Relaxed point defects in CdSb2O6 (P2)

Each is one defect in a periodic cell, named by the atoms that it adds and removes. Nearby atoms may have rearranged, and its site needn't be the most stable one. Unless it was free, the lattice is the bulk crystal's, which may come from another functional.

One O vacancy (Cd8O47Sb16, charge +1, atomic moments summing to 0.7 μB), loosely relaxed in r2SCAN+rVV10:
71
Lattice="10.3092 0 -0.0137 5.1546 8.963 -0.0069 5.0569 0 9.4617" pbc="T T T"
Cd 2.612 4.186 0.018
Cd 7.767 4.159 0.021
O 4.5 4.543 1.111
O 9.621 4.553 1.15
O 9.384 7.343 1.142
O 6.849 5.958 1.176
O 11.956 5.988 1.21
O 4.151 1.723 1.253
O 9.367 1.667 1.273
O 6.748 2.735 1.275
O 11.9 2.802 1.307
O 6.939 8.82 1.345
O 12.154 8.761 1.324
Sb 7.731 1.36 2.33
Sb 5.139 3.131 2.337
Sb 2.547 1.388 2.356
Sb 10.297 3.158 2.363
Sb 7.731 7.247 2.366
Sb 12.58 7.247 2.563
O 6.104 1.69 3.411
O 3.534 2.773 3.405
O 8.673 2.772 3.378
O 13.77 5.969 3.436
O 8.436 8.837 3.376
O 13.594 8.782 3.363
O 11.258 1.748 3.451
O 16.333 7.333 3.518
O 5.803 4.531 3.561
O 10.943 4.564 3.615
O 8.599 5.951 3.576
O 11.02 7.382 3.673
Cd 10.295 0.222 4.717
Cd 7.666 4.151 4.697
Cd 12.841 4.157 4.707
Sb 15.428 6.025 4.682
Cd 5.056 0.273 4.784
Sb 10.186 5.997 4.816
O 11.912 5.976 5.845
O 14.468 7.34 5.791
O 9.486 4.538 5.944
O 14.697 4.568 5.853
O 6.738 5.975 5.893
O 9.285 7.34 5.918
O 9.281 1.735 5.975
O 14.424 1.768 6.014
O 6.68 2.787 6.021
O 11.856 2.776 6.042
O 12.092 8.851 6.025
O 17.241 8.853 6.087
Sb 12.862 7.263 7.033
Sb 7.666 1.397 7.065
Sb 12.834 1.402 7.118
Sb 10.247 3.122 7.086
Sb 15.405 3.193 7.082
Sb 17.939 7.263 7.091
O 8.635 2.79 8.127
O 13.585 8.846 8.061
O 18.721 8.84 8.137
O 11.211 1.73 8.189
O 6.074 1.768 8.173
O 13.812 2.801 8.152
O 10.992 4.544 8.247
O 11.227 7.357 8.225
O 16.113 4.566 8.306
O 13.739 5.968 8.253
O 16.303 7.351 8.314
O 8.539 6.042 8.372
Cd 5.137 0.218 9.371
Cd 10.204 0.222 9.448
Sb 10.314 6.01 9.361
Sb 15.363 6.038 9.439

One Sb vacancy (Cd8O48Sb15, charge -5), loosely relaxed in r2SCAN+rVV10:
71
Lattice="10.3092 0 -0.0137 5.1546 8.963 -0.0069 5.0569 0 9.4617" pbc="T T T"
Cd 5.137 0.239 0.046
Sb 5.132 6.053 0.006
Cd 7.887 4.098 0.098
Cd 10.39 0.384 0.151
Cd 12.657 3.984 0.309
O 8.821 1.619 0.755
O 9.683 4.638 1.048
O 4.379 4.554 1.128
O 11.999 5.992 1.125
O 14.498 7.347 1.114
O 9.335 7.374 1.058
O 11.724 2.349 1.202
O 6.772 5.937 1.186
O 4.16 1.735 1.312
O 6.702 2.874 1.342
O 6.941 8.74 1.412
O 11.976 8.78 1.438
Sb 7.775 1.39 2.288
Sb 7.742 7.227 2.342
Sb 2.487 1.388 2.431
Sb 5.131 3.177 2.359
Sb 12.828 7.228 2.363
O 13.636 8.741 3.289
O 8.592 8.779 3.271
O 6.104 1.737 3.41
O 3.562 2.872 3.38
O 8.848 2.352 3.5
O 13.801 5.937 3.516
O 5.883 4.554 3.593
O 10.902 4.648 3.649
O 8.577 5.986 3.573
O 16.382 7.347 3.575
O 11.241 7.378 3.652
O 11.743 1.62 3.944
Cd 7.908 3.981 4.4
Cd 10.178 0.389 4.561
Cd 12.687 4.097 4.611
Cd 5.125 0.24 4.674
Sb 10.269 6.014 4.742
Sb 15.439 6.056 4.698
O 14.652 4.564 5.772
O 14.462 7.387 5.811
O 14.416 1.737 5.932
O 6.754 5.966 5.899
O 9.314 7.346 5.851
O 6.749 2.856 5.976
O 9.462 4.559 5.978
O 11.887 6.003 5.978
O 12.107 8.89 6.048
O 9.333 1.724 6.141
O 17.169 8.834 6.11
O 11.84 2.899 6.186
Sb 15.408 3.217 6.979
Sb 12.812 1.405 7.083
Sb 7.656 1.456 7.095
Sb 17.969 7.249 7.075
Sb 12.813 7.294 7.084
Sb 10.216 3.215 7.189
O 5.976 1.725 8.044
O 13.775 2.912 7.969
O 18.767 8.835 8.042
O 13.519 8.89 8.123
O 11.21 1.738 8.236
O 8.565 2.859 8.208
O 16.168 4.564 8.182
O 13.74 6.005 8.191
O 8.567 5.964 8.276
O 16.312 7.347 8.312
O 10.976 4.561 8.394
O 11.164 7.386 8.354
Sb 15.36 6.015 9.423

One Sb vacancy (Cd8O48Sb15, charge -4, atomic moments summing to 0.9 μB), loosely relaxed in r2SCAN+rVV10:
71
Lattice="10.3092 0 -0.0137 5.1546 8.963 -0.0069 5.0569 0 9.4617" pbc="T T T"
Cd 5.144 0.23 0.02
Sb 5.127 6.044 0.003
Cd 10.39 0.319 0.095
Cd 7.858 4.136 0.09
Cd 12.674 4.01 0.273
O 8.966 1.65 0.896
O 9.671 4.629 1.037
O 4.387 4.538 1.127
O 11.991 5.99 1.133
O 14.499 7.342 1.119
O 9.344 7.384 1.081
O 11.727 2.373 1.197
O 6.762 5.94 1.188
O 4.168 1.73 1.294
O 6.723 2.85 1.35
O 6.96 8.746 1.386
O 12.024 8.798 1.393
Sb 7.754 1.375 2.323
Sb 7.738 7.226 2.343
Sb 2.512 1.375 2.394
Sb 5.131 3.169 2.36
Sb 12.831 7.226 2.361
O 13.613 8.743 3.317
O 8.544 8.799 3.314
O 6.095 1.729 3.424
O 3.543 2.845 3.375
O 8.848 2.365 3.514
O 13.808 5.939 3.514
O 5.876 4.538 3.595
O 8.58 5.99 3.57
O 16.378 7.344 3.569
O 11.227 7.383 3.628
O 10.903 4.632 3.666
O 11.6 1.652 3.801
Cd 7.897 4.004 4.427
Cd 10.177 0.322 4.613
Cd 12.714 4.137 4.615
Cd 5.12 0.231 4.697
Sb 10.271 6.016 4.737
Sb 15.443 6.045 4.701
O 14.653 4.562 5.785
O 14.471 7.379 5.815
O 14.418 1.744 5.943
O 6.761 5.966 5.891
O 9.315 7.347 5.857
O 6.74 2.853 5.982
O 9.459 4.571 5.981
O 11.892 6.012 5.968
O 9.325 1.733 6.116
O 11.842 2.875 6.144
O 17.19 8.845 6.089
O 12.104 8.892 6.051
Sb 15.407 3.218 7
Sb 12.814 1.412 7.083
Sb 7.658 1.459 7.093
Sb 17.968 7.246 7.076
Sb 12.813 7.298 7.083
Sb 10.221 3.215 7.167
O 13.78 2.883 8.014
O 5.992 1.737 8.071
O 18.744 8.845 8.062
O 13.522 8.892 8.118
O 11.212 1.747 8.226
O 8.578 2.855 8.201
O 16.168 4.575 8.183
O 13.734 6.015 8.201
O 8.558 5.964 8.285
O 16.312 7.347 8.309
O 10.975 4.56 8.381
O 11.153 7.38 8.35
Sb 15.355 6.018 9.431

One interstitial O atom (Cd8O49Sb16, charge -1, atomic moments summing to 0.9 μB), loosely relaxed in r2SCAN+rVV10:
73
Lattice="10.3092 0 -0.0137 5.1546 8.963 -0.0069 5.0569 0 9.4617" pbc="T T T"
Cd 5.149 0.24 0.004
Cd 10.353 0.237 0.011
Cd 7.761 4.2 0.028
Sb 5.162 6.039 0.018
Cd 2.571 4.131 0.065
O 11.706 2.26 0.84
O 9.661 4.575 1.134
O 11.962 6.054 1.129
O 9.374 7.342 1.109
O 14.535 7.356 1.139
O 9.296 1.769 1.202
O 4.479 4.551 1.167
O 6.81 5.959 1.194
O 4.181 1.796 1.254
O 6.739 2.802 1.309
O 7.005 8.784 1.349
O 12.115 8.861 1.355
O 12.365 3.652 2.198
Sb 2.575 1.427 2.325
Sb 7.763 1.418 2.34
Sb 10.403 3.178 2.297
Sb 5.162 3.159 2.402
Sb 7.724 7.263 2.369
Sb 12.868 7.279 2.36
O 8.756 2.819 3.34
O 8.474 8.85 3.342
O 11.252 1.69 3.375
O 13.648 8.85 3.35
O 6.204 1.754 3.469
O 13.789 5.978 3.534
O 3.74 2.547 3.602
O 5.846 4.562 3.602
O 8.625 6.015 3.571
O 11.225 7.339 3.605
O 16.373 7.344 3.596
O 10.787 4.501 3.792
Cd 12.832 4.129 4.55
Cd 10.282 0.235 4.725
Cd 5.095 0.28 4.684
Cd 7.759 4.174 4.679
Sb 15.428 6.042 4.729
Sb 10.256 6.07 4.789
O 14.662 4.554 5.836
O 6.753 5.972 5.931
O 11.915 5.959 5.924
O 9.315 7.401 5.89
O 14.473 7.354 5.853
O 14.42 1.724 6.022
O 9.275 1.783 5.964
O 6.699 2.846 6.014
O 11.851 2.832 6.04
O 9.467 4.655 6.022
O 12.097 8.835 6.021
O 17.232 8.858 6.072
Sb 7.654 1.412 7.038
Sb 15.383 3.178 7.048
Sb 12.81 1.418 7.098
Sb 10.23 3.203 7.09
Sb 12.82 7.262 7.08
Sb 17.977 7.27 7.099
O 5.979 1.656 8.026
O 8.606 2.794 8.123
O 13.774 2.843 8.118
O 13.557 8.866 8.072
O 18.692 8.863 8.126
O 11.179 1.753 8.165
O 16.099 4.54 8.298
O 10.936 4.55 8.344
O 8.561 5.99 8.323
O 13.75 5.976 8.257
O 11.175 7.339 8.326
O 16.305 7.369 8.28
Sb 15.391 6.059 9.429

One interstitial Sb atom (Cd8O48Sb17, charge +5), loosely relaxed in r2SCAN+rVV10:
73
Lattice="10.3092 0 -0.0137 5.1546 8.963 -0.0069 5.0569 0 9.4617" pbc="T T T"
Cd 10.312 0.245 0.036
Cd 2.507 4.2 0.034
Cd 7.696 4.211 0.013
Sb 5.103 6.039 0.112
Sb 10.229 6.02 0.06
Sb 5.109 0.148 0.228
O 4.385 4.532 1.19
O 9.514 4.598 1.22
O 11.885 5.975 1.164
O 14.43 7.355 1.206
O 9.366 7.502 1.153
O 4.237 1.562 1.269
O 11.884 2.749 1.32
O 6.685 2.797 1.281
O 6.77 6.002 1.256
O 11.905 8.922 1.339
O 9.334 1.683 1.374
O 6.858 8.839 1.483
Sb 2.543 1.393 2.415
Sb 7.656 1.462 2.37
Sb 10.281 3.196 2.374
Sb 5.172 3.254 2.421
Sb 12.803 7.163 2.403
Sb 7.618 7.273 2.492
O 3.56 2.788 3.348
O 13.386 8.826 3.344
O 8.438 8.853 3.437
O 6.094 1.824 3.496
O 8.692 2.781 3.456
O 11.355 1.919 3.586
O 5.852 4.619 3.617
O 11.023 4.567 3.557
O 13.734 5.89 3.569
O 8.588 5.975 3.578
O 11.189 7.364 3.589
O 16.3 7.339 3.706
Cd 10.171 0.291 4.086
Sb 10.281 6.003 4.658
Cd 5.162 0.291 4.767
Cd 12.796 4.005 4.785
Cd 7.645 4.16 4.771
Sb 15.335 5.982 4.77
O 14.213 7.237 5.832
O 9.487 7.367 5.831
O 14.666 4.504 5.898
O 9.499 4.576 5.86
O 11.832 5.84 5.918
O 17.417 8.845 6.048
O 9.28 1.69 6.086
O 14.427 1.747 6.091
O 6.693 2.8 6.139
O 16.976 6.05 6.053
O 11.842 2.762 6.335
O 12.095 8.823 6.305
Cd 15.395 8.706 6.734
Sb 7.944 7.217 6.987
Sb 10.166 3.266 7.126
Sb 12.603 7.108 7.14
Sb 7.637 1.451 7.233
Sb 15.379 3.176 7.162
Sb 12.891 1.357 7.252
O 8.657 2.827 8.241
O 18.735 8.741 8.183
O 11.087 1.399 8.344
O 6.051 1.796 8.308
O 13.813 2.731 8.307
O 16.023 4.629 8.339
O 8.562 5.949 8.312
O 13.663 5.992 8.331
O 8.559 0.009 8.354
O 10.895 4.578 8.372
O 11.089 7.343 8.404
O 16.089 7.58 8.577

One interstitial Sb atom (Cd8O48Sb17, charge +3), loosely relaxed in r2SCAN+rVV10:
73
Lattice="10.3092 0 -0.0137 5.1546 8.963 -0.0069 5.0569 0 9.4617" pbc="T T T"
O 14.597 7.361 1.041
O 4.434 4.546 1.058
O 9.573 4.597 1.141
O 6.736 5.893 1.124
O 11.865 2.76 1.225
O 11.949 5.958 1.182
O 9.405 7.432 1.19
O 4.279 1.37 1.326
O 9.326 1.78 1.251
O 12.003 8.845 1.321
O 6.894 8.781 1.429
O 6.763 2.808 1.457
Sb 2.453 1.403 2.323
Sb 13.089 7.127 2.284
Sb 7.806 1.403 2.394
Sb 10.285 3.222 2.351
Sb 5.129 3.295 2.356
Sb 7.474 7.125 2.416
Sb 10.284 8.777 2.352
O 3.5 2.8 3.263
O 13.67 8.778 3.272
O 5.979 1.372 3.389
O 8.563 8.842 3.38
O 11.239 1.777 3.451
O 8.705 2.757 3.479
O 8.619 5.957 3.518
O 11.16 7.426 3.511
O 11.001 4.598 3.554
O 13.83 5.893 3.576
O 16.278 7.358 3.649
O 5.825 4.548 3.65
Cd 10.232 0.264 4.74
Cd 12.842 4.123 4.713
Sb 10.238 6.008 4.742
Cd 7.695 4.2 4.755
Sb 15.396 6.043 4.841
Cd 5.087 0.223 5.37
O 11.919 6.035 5.798
O 9.255 7.321 5.843
O 14.319 1.922 5.887
O 9.527 4.559 5.888
O 14.632 4.6 5.932
O 6.754 5.97 5.928
O 14.481 7.386 5.934
O 6.662 2.76 5.981
O 11.799 2.792 6.016
O 12.231 8.856 5.982
O 9.315 1.719 6.082
O 17.18 8.887 6.107
Sb 7.659 1.425 7.089
Sb 12.814 1.463 7.082
Sb 10.237 3.205 7.096
Sb 15.391 3.205 7.066
Sb 12.811 7.251 7.082
Sb 17.965 7.28 7.074
O 18.753 8.886 8.042
O 6.002 1.719 8.096
O 13.83 2.793 8.147
O 8.661 2.755 8.201
O 10.995 4.605 8.225
O 8.559 5.972 8.248
O 11.14 7.387 8.229
O 13.392 8.854 8.181
O 11.308 1.923 8.278
O 16.101 4.563 8.268
O 16.364 7.324 8.317
O 13.707 6.036 8.365
Cd 10.226 0.228 8.81
Sb 10.227 6.043 9.322
Cd 15.389 0.266 9.423
Cd 12.782 4.123 9.449
Cd 7.618 4.197 9.418
Sb 15.389 6.01 9.418

One interstitial Sb atom (Cd8O48Sb17, charge +1), loosely relaxed in r2SCAN+rVV10:
73
Lattice="10.3092 0 -0.0137 5.1546 8.963 -0.0069 5.0569 0 9.4617" pbc="T T T"
Cd 10.323 0.165 0.037
Cd 2.647 4.211 0.007
Cd 7.658 4.168 0.013
O 9.523 4.586 1.145
O 11.889 5.963 1.106
O 9.484 7.395 1.14
O 4.09 1.641 1.235
O 6.723 2.648 1.234
O 9.401 1.722 1.288
O 4.511 4.419 1.271
O 14.427 7.296 1.258
O 7.021 8.808 1.329
O 12.103 8.896 1.27
O 11.931 2.879 1.352
O 6.903 5.973 1.407
Sb 7.786 1.385 2.342
Sb 10.286 3.229 2.35
Sb 12.615 7.317 2.311
Sb 2.479 1.39 2.368
Sb 5.134 2.876 2.352
Sb 5.133 5.997 2.366
Sb 7.957 7.323 2.387
O 8.643 2.873 3.348
O 13.664 5.963 3.293
O 11.172 1.722 3.409
O 5.766 4.413 3.433
O 6.145 7.312 3.439
O 13.556 8.802 3.365
O 8.472 8.902 3.428
O 6.172 1.637 3.47
O 3.546 2.653 3.473
O 11.047 4.585 3.555
O 8.68 5.969 3.595
O 11.088 7.394 3.559
Cd 10.252 0.164 4.664
Cd 7.618 4.21 4.704
Cd 12.913 4.166 4.683
Sb 10.298 6.028 4.747
Cd 5.108 0.227 4.816
Sb 15.317 5.995 5.346
O 9.563 4.516 5.778
O 12.023 6.09 5.789
O 9.219 1.727 5.884
O 11.899 2.648 5.882
O 9.33 7.322 5.88
O 7.006 0.005 5.987
O 17.248 8.8 6.015
O 14.472 1.683 6.101
O 6.62 2.875 6.114
O 6.827 5.891 6.055
O 14.524 7.575 6.172
O 14.474 4.448 6.252
Sb 10.273 3.062 6.888
Sb 12.814 1.353 7.081
Sb 7.66 1.484 7.087
Sb 17.972 7.285 7.076
Sb 12.812 7.418 7.082
Sb 15.356 3.06 7.272
O 11.153 4.448 7.908
O 11.106 7.577 7.998
O 11.152 1.679 8.056
O 8.698 2.876 8.058
O 8.495 5.895 8.13
O 18.692 8.804 8.134
O 8.312 0.006 8.187
O 6.101 1.728 8.288
O 13.731 2.648 8.279
O 16.302 7.321 8.284
O 16.063 4.515 8.382
O 13.606 6.088 8.372
Sb 10.316 5.994 8.827
Cd 10.209 0.224 9.358
Sb 15.331 6.028 9.415

One interstitial Sb atom (Cd8O48Sb17, charge +4, atomic moments summing to 0.8 μB), loosely relaxed in r2SCAN+rVV10:
73
Lattice="10.3092 0 -0.0137 5.1546 8.963 -0.0069 5.0569 0 9.4617" pbc="T T T"
O 14.595 7.358 1.043
O 4.437 4.544 1.061
O 9.579 4.6 1.142
O 6.744 5.9 1.132
O 11.865 2.759 1.224
O 11.954 5.963 1.193
O 9.408 7.432 1.19
O 4.281 1.36 1.327
O 9.32 1.778 1.252
O 12 8.832 1.325
O 6.901 8.773 1.435
O 6.758 2.807 1.463
Sb 2.454 1.403 2.32
Sb 13.088 7.13 2.279
Sb 7.803 1.401 2.397
Sb 10.285 3.219 2.35
Sb 5.129 3.296 2.357
Sb 7.476 7.129 2.42
Sb 10.285 8.775 2.351
O 3.504 2.803 3.256
O 13.664 8.77 3.267
O 5.976 1.361 3.388
O 8.567 8.832 3.374
O 11.244 1.777 3.451
O 8.706 2.757 3.478
O 8.614 5.961 3.506
O 11.157 7.428 3.51
O 5.821 4.547 3.65
O 10.993 4.601 3.555
O 13.822 5.9 3.566
O 16.281 7.356 3.645
Cd 10.234 0.266 4.745
Cd 12.84 4.121 4.715
Sb 10.236 6.008 4.742
Cd 7.693 4.199 4.76
Sb 15.394 6.042 4.838
Cd 5.089 0.228 5.389
O 11.916 6.037 5.794
O 9.259 7.32 5.832
O 14.316 1.927 5.885
O 9.526 4.565 5.885
O 14.632 4.604 5.929
O 6.753 5.972 5.927
O 14.481 7.384 5.93
O 6.657 2.761 5.981
O 11.796 2.792 6.016
O 12.234 8.853 5.983
O 9.314 1.721 6.08
O 17.181 8.881 6.109
Sb 7.658 1.427 7.089
Sb 12.813 1.464 7.083
Sb 10.237 3.208 7.095
Sb 15.39 3.208 7.068
Sb 12.811 7.251 7.082
Sb 17.966 7.278 7.074
O 18.753 8.881 8.039
O 6.003 1.723 8.098
O 13.832 2.793 8.148
O 8.664 2.757 8.2
O 10.994 4.608 8.231
O 8.561 5.973 8.248
O 11.139 7.384 8.232
O 13.39 8.852 8.181
O 11.311 1.928 8.281
O 16.1 4.569 8.273
O 16.362 7.322 8.328
O 13.71 6.037 8.368
Cd 10.225 0.232 8.79
Sb 10.228 6.043 9.325
Cd 15.389 0.268 9.419
Cd 12.784 4.122 9.447
Cd 7.621 4.196 9.413
Sb 15.39 6.01 9.42

One interstitial Sb atom (Cd8O48Sb17, charge +2, atomic moments summing to 0.9 μB), loosely relaxed in r2SCAN+rVV10:
73
Lattice="10.3092 0 -0.0137 5.1546 8.963 -0.0069 5.0569 0 9.4617" pbc="T T T"
Cd 10.322 0.196 0.044
Cd 2.624 4.179 0.007
Cd 7.694 4.16 0.018
O 11.909 5.963 1.105
O 9.479 7.39 1.126
O 4.089 1.656 1.23
O 6.729 2.664 1.237
O 4.536 4.465 1.232
O 9.535 4.598 1.153
O 14.463 7.258 1.203
O 9.392 1.739 1.284
O 6.84 6.012 1.328
O 7.005 8.811 1.343
O 12.104 8.889 1.265
O 11.919 2.866 1.35
Sb 7.785 1.384 2.339
Sb 5.135 2.885 2.341
Sb 12.612 7.319 2.318
Sb 2.481 1.392 2.374
Sb 10.284 3.231 2.357
Sb 5.134 6.007 2.378
Sb 7.956 7.327 2.367
O 13.705 6.004 3.34
O 13.574 8.797 3.343
O 11.183 1.738 3.423
O 8.646 2.862 3.356
O 5.751 4.436 3.441
O 8.476 8.897 3.42
O 6.167 1.646 3.462
O 3.543 2.681 3.455
O 6.145 7.28 3.473
O 11.039 4.597 3.556
O 8.66 5.969 3.587
O 11.093 7.389 3.567
Cd 10.251 0.185 4.659
Cd 7.63 4.188 4.707
Cd 12.894 4.168 4.682
Cd 5.107 0.23 4.809
Sb 10.284 6.026 4.75
Sb 15.357 5.999 5.342
O 9.561 4.521 5.805
O 11.994 6.061 5.823
O 9.22 1.72 5.897
O 11.89 2.682 5.91
O 9.336 7.322 5.9
O 17.24 8.811 6.014
O 12.13 8.932 6.007
O 14.462 1.691 6.082
O 6.63 2.852 6.101
O 6.849 5.886 6.063
O 14.501 7.55 6.115
O 14.511 4.45 6.191
Sb 10.26 3.06 6.908
Sb 12.814 1.364 7.078
Sb 7.659 1.459 7.087
Sb 17.974 7.311 7.077
Sb 12.812 7.387 7.086
Sb 15.366 3.055 7.251
O 11.108 4.457 7.994
O 11.162 1.693 8.072
O 8.689 2.857 8.07
O 8.483 5.886 8.139
O 11.124 7.534 8.082
O 18.703 8.814 8.134
O 13.478 8.938 8.17
O 6.101 1.723 8.28
O 13.741 2.666 8.257
O 13.629 6.058 8.346
O 16.299 7.321 8.267
O 16.064 4.515 8.361
Sb 10.268 5.991 8.852
Cd 10.21 0.228 9.357
Sb 15.344 6.023 9.409

O in place of one Cd atom (Cd7O49Sb16, charge +2, atomic moments summing to 1.7 μB), loosely relaxed in r2SCAN+rVV10:
72
Lattice="10.3092 0 -0.0137 5.1546 8.963 -0.0069 5.0569 0 9.4617" pbc="T T T"
Cd 7.665 4.249 0.027
Sb 10.325 6.031 -0.002
Sb 5.112 6.088 0.103
O 9.165 1.394 0.823
O 9.601 4.49 1.111
O 9.387 7.313 1.146
O 11.868 2.748 1.24
O 4.426 4.548 1.17
O 11.916 5.881 1.228
O 6.792 6.019 1.164
O 14.446 7.3 1.234
O 4.164 1.721 1.261
O 6.708 2.726 1.27
O 6.986 8.778 1.333
O 12.001 8.716 1.35
Sb 2.54 1.34 2.316
Sb 7.578 1.279 2.305
Sb 5.1 3.138 2.354
Sb 10.444 3.3 2.398
Sb 12.823 7.179 2.406
Sb 7.744 7.276 2.384
O 8.74 2.689 3.063
O 13.596 8.83 3.327
O 11.235 1.748 3.404
O 3.474 2.783 3.376
O 8.46 8.853 3.421
O 6.092 1.747 3.474
O 5.867 4.528 3.528
O 13.775 5.931 3.59
O 8.65 5.96 3.567
O 16.412 7.363 3.624
O 11.018 4.594 3.671
O 11.208 7.349 3.657
Cd 7.76 4.027 4.574
Cd 10.279 0.255 4.72
Sb 15.47 6 4.665
Cd 5.082 0.259 4.783
Cd 12.893 4.161 4.788
Sb 10.25 6.073 4.8
O 14.578 7.356 5.815
O 9.492 4.568 5.868
O 14.753 4.571 5.858
O 6.79 5.879 5.855
O 9.249 1.761 5.99
O 14.413 1.768 6.046
O 6.709 2.799 5.992
O 11.78 2.799 6.02
O 11.893 5.965 5.981
O 9.309 7.37 5.972
O 12.103 8.816 6.044
O 17.356 8.858 6.309
Sb 17.913 7.121 7.049
Sb 12.96 7.263 6.996
Sb 7.617 1.397 7.098
Sb 12.817 1.56 7.148
Sb 10.188 3.202 7.11
Sb 15.456 3.203 7.095
O 13.78 2.979 8.11
O 13.57 8.831 8.073
O 6.028 1.775 8.174
O 11.192 1.811 8.21
O 8.61 2.777 8.154
O 10.853 4.622 8.335
O 16.139 4.614 8.286
O 8.587 6.038 8.324
O 13.76 5.994 8.258
O 16.365 7.345 8.327
O 11.205 7.365 8.311
O 13.553 0.136 8.507
Cd 10.175 0.228 9.41
O 14.567 0.425 9.441
Cd 7.651 4.169 9.456

O in place of one Cd atom (Cd7O49Sb16, charge -2), loosely relaxed in r2SCAN+rVV10:
72
Lattice="10.3092 0 -0.0137 5.1546 8.963 -0.0069 5.0569 0 9.4617" pbc="T T T"
Cd 10.317 0.147 -0.01
Sb 5.028 5.943 0.007
Sb 10.39 6.06 0.063
O 9.676 4.482 1.043
O 4.357 4.493 1.133
O 14.481 7.329 1.134
O 9.355 1.706 1.246
O 6.742 5.953 1.197
O 9.342 7.327 1.155
O 6.768 2.832 1.299
O 11.99 2.778 1.299
O 11.935 6 1.258
O 6.971 8.83 1.345
O 12.114 8.871 1.349
O 4.262 1.635 1.37
Sb 7.732 1.431 2.337
Sb 10.381 3.138 2.296
Sb 5.119 3.188 2.326
Sb 2.579 1.398 2.357
Sb 7.675 7.245 2.361
Sb 12.856 7.272 2.365
O 3.56 2.771 3.442
O 8.74 2.821 3.351
O 8.429 8.823 3.391
O 13.594 8.867 3.375
O 11.274 1.723 3.467
O 6.148 1.8 3.459
O 8.618 5.945 3.518
O 10.961 4.55 3.565
O 5.816 4.558 3.584
O 13.767 5.984 3.554
O 11.216 7.354 3.626
O 16.342 7.353 3.578
Cd 5.156 0.232 4.684
Cd 10.234 0.237 4.735
Cd 7.681 4.141 4.706
Cd 12.809 4.16 4.693
Sb 10.247 6.022 4.726
Sb 15.402 6.038 4.72
O 14.677 4.527 5.833
O 9.302 7.355 5.823
O 14.38 1.704 5.942
O 9.53 4.529 5.871
O 11.885 5.949 5.911
O 6.749 5.979 5.874
O 14.447 7.338 5.867
O 9.228 1.734 6.006
O 6.702 2.767 6.055
O 11.797 2.79 6.054
O 17.198 8.82 6.065
O 12.065 8.854 6.131
Sb 15.356 3.091 7.012
Sb 12.78 1.38 7.075
Sb 10.182 3.143 7.141
Sb 12.786 7.237 7.124
Sb 17.984 7.239 7.075
Sb 7.658 1.413 7.195
O 5.944 1.676 8.145
O 13.749 2.796 8.096
O 16.047 4.681 8.089
O 18.725 8.848 8.065
O 11.217 1.709 8.189
O 8.573 5.97 8.217
O 13.527 8.806 8.156
O 8.714 2.646 8.291
O 10.924 4.528 8.308
O 13.793 5.971 8.277
O 16.347 7.354 8.333
O 11.138 7.264 8.353
O 17.22 4.157 8.689
Cd 10.2 0.225 9.434
Cd 12.806 4.246 9.431

O in place of one Cd atom (Cd7O49Sb16, charge +1, atomic moments summing to 0.9 μB), loosely relaxed in r2SCAN+rVV10:
72
Lattice="10.3092 0 -0.0137 5.1546 8.963 -0.0069 5.0569 0 9.4617" pbc="T T T"
O 9.505 0.382 -0.002
Cd 2.639 4.198 0.012
Cd 7.678 4.25 0.033
Sb 10.324 6.029 -0.008
Sb 5.203 6.159 0.008
O 9.154 1.394 0.842
O 9.618 4.483 1.117
O 4.486 4.595 1.128
O 9.39 7.312 1.144
O 11.892 2.762 1.248
O 11.92 5.893 1.223
O 6.798 5.981 1.224
O 14.47 7.299 1.212
O 4.171 1.744 1.255
O 6.713 2.732 1.262
O 12.002 8.725 1.348
O 6.996 8.793 1.347
Sb 2.556 1.345 2.323
Sb 7.577 1.289 2.295
Sb 5.102 3.186 2.335
Sb 10.448 3.285 2.397
Sb 12.824 7.189 2.396
Sb 7.733 7.277 2.384
O 8.743 2.687 3.062
O 13.587 8.839 3.32
O 11.239 1.741 3.406
O 3.478 2.81 3.366
O 8.476 8.856 3.423
O 6.081 1.764 3.454
O 5.835 4.536 3.568
O 13.777 5.932 3.56
O 8.649 5.952 3.56
O 11.202 7.347 3.635
O 11.016 4.583 3.658
O 16.399 7.365 3.65
Cd 7.74 4.038 4.574
Cd 10.258 0.234 4.749
Sb 15.435 6.02 4.709
Cd 5.1 0.262 4.783
Cd 12.897 4.171 4.792
Sb 10.251 6.068 4.792
O 9.488 4.562 5.859
O 14.747 4.556 5.879
O 6.772 5.876 5.879
O 11.899 5.951 5.923
O 14.5 7.339 5.852
O 9.28 7.364 5.926
O 9.245 1.77 5.98
O 14.413 1.764 6.049
O 6.705 2.796 5.999
O 11.788 2.786 6.013
O 12.089 8.827 6.048
O 17.357 8.847 6.314
Sb 7.617 1.391 7.102
Sb 12.82 1.55 7.147
Sb 10.193 3.196 7.101
Sb 15.458 3.193 7.114
Sb 17.928 7.117 7.051
Sb 12.817 7.257 7.1
O 8.611 2.783 8.147
O 13.775 2.962 8.114
O 13.592 8.845 8.06
O 6.029 1.773 8.182
O 11.193 1.797 8.2
O 10.887 4.592 8.301
O 16.149 4.599 8.306
O 8.587 6.039 8.324
O 13.764 5.97 8.273
O 16.376 7.337 8.331
O 11.206 7.353 8.29
O 13.536 0.113 8.492
Cd 10.165 0.223 9.413
